Relaxed crystal structures

MgSnP2 (Pbam), relaxed in r2SCAN:
{"group": "Pbam", "cell": {"a": 6.76, "b": 14.667, "c": 4.1}, "sites": [["Mg", "4g", 0.8119, 0.0874, 0], ["P", "4g", 0.1944, 0.088, 0], ["Sn", "4h", 0.3164, 0.1723, 0.5], ["P", "4h", 0.6886, 0.1672, 0.5]]}

Mg5P3I (Pmma), relaxed in r2SCAN:
{"group": "Pmma", "cell": {"a": 8.384, "b": 4.424, "c": 12.362}, "sites": [["Mg", "2e", 0.25, 0, 0.0962], ["Mg", "4j", 0.9851, 0.5, 0.1309], ["Mg", "2e", 0.25, 0, 0.353], ["Mg", "2e", 0.25, 0, 0.6892], ["P", "2f", 0.25, 0.5, 0.0027], ["P", "4i", 0.015, 0, 0.2344], ["I", "2f", 0.25, 0.5, 0.5143]]}

Mg6Sn5P12 (I-43m), relaxed in r2SCAN:
{"group": "I-43m", "cell": {"a": 10.791}, "sites": [["Mg", "12d", 0.25, 0.5, 0], ["Sn", "2a", 0, 0, 0], ["Sn", "8c", 0.1424, 0.1424, 0.1424], ["P", "24g", 0.0748, 0.0748, 0.3559]]}

Mg2P3I (R-3m), relaxed in r2SCAN:
{"group": "R-3m", "cell": {"a": 7.64, "c": 23.588}, "sites": [["Mg", "6c", 0, 0, 0.0922], ["Mg", "6c", 0, 0, 0.3277], ["I", "6c", 0, 0, 0.2077], ["P", "18h", 0.1487, 0.8513, 0.0224]]}

MgSnP2 (Pca21), relaxed in r2SCAN:
{"group": "Pca2_1", "cell": {"a": 7.106, "b": 8.331, "c": 13.502}, "sites": [["Sn", "4a", 0.4066, 0.8748, 0], ["Mg", "4a", 0.4108, 0.3741, 0.001], ["Sn", "4a", 0.7463, 0.3759, 0.2511], ["Mg", "4a", 0.7437, 0.8744, 0.2494], ["P", "4a", 0.4052, 0.8729, 0.1874], ["P", "4a", 0.4128, 0.3769, 0.1894], ["P", "4a", 0.7538, 0.3747, 0.4376], ["P", "4a", 0.7577, 0.8763, 0.4381]]}

MgSnP2 (P21/c), relaxed in r2SCAN:
{"group": "P2_1/c", "cell": {"a": 7.229, "b": 7.445, "c": 8.126, "beta": 90.13}, "sites": [["Mg", "4e", 0.3348, 0.1502, 0.7272], ["Sn", "4e", 0.8266, 0.1559, -0.0135], ["P", "4e", 0.1715, 0.1869, 0.0007], ["P", "4e", 0.3506, 0.6952, 0.2429]]}

MgSiP2 (P21/c), relaxed in r2SCAN:
{"group": "P2_1/c", "cell": {"a": 6.123, "b": 7.934, "c": 6.428, "beta": 91.57}, "sites": [["Mg", "4e", 0.4759, 0.1411, 0.7266], ["Si", "4e", 0.8855, 0.1431, 0.0804], ["P", "4e", 0.2458, 0.0959, 0.0645], ["P", "4e", 0.2444, 0.6363, 0.0991]]}
